Relaxed crystal structures

HfOs (Pm-3m), relaxed in SCAN:
{"group": "Pm-3m", "cell": {"a": 3.218}, "sites": [["Hf", "1a", 0, 0, 0], ["Os", "1b", 0.5, 0.5, 0.5]]}

HfVF6 (R-3), relaxed in r2SCAN:
{"group": "R-3", "cell": {"a": 5.645, "c": 14.093}, "sites": [["Hf", "3a", 0, 0, 0], ["V", "3b", 0, 0, 0.5], ["F", "18f", 0.219, 0.3283, 0.082]]}

PdHfF6 (R-3), relaxed in r2SCAN:
{"group": "R-3", "cell": {"a": 5.35, "c": 14.697}, "sites": [["Hf", "3a", 0, 0, 0], ["Pd", "3b", 0, 0, 0.5], ["F", "18f", 0.2875, 0.3198, 0.0791]]}

MnHfF6 (Fm-3m), relaxed in r2SCAN:
{"group": "Fm-3m", "cell": {"a": 8.209}, "sites": [["Hf", "4a", 0, 0, 0], ["Mn", "4b", 0.5, 0.5, 0.5], ["F", "24e", 0.2438, 0, 0]]}

CrHfF6 (I4/mmm), relaxed in r2SCAN:
{"group": "I4/mmm", "cell": {"a": 5.67, "c": 8.578}, "sites": [["Hf", "2a", 0, 0, 0], ["Cr", "2b", 0, 0, 0.5], ["F", "4e", 0, 0, 0.2304], ["F", "8h", 0.2511, 0.2511, 0]]}

Ce3HfO8 (Pm-3m), relaxed in r2SCAN:
{"group": "Pm-3m", "cell": {"a": 5.344}, "sites": [["Hf", "1a", 0, 0, 0], ["Ce", "3c", 0, 0.5, 0.5], ["O", "8g", 0.2422, 0.2422, 0.2422]]}
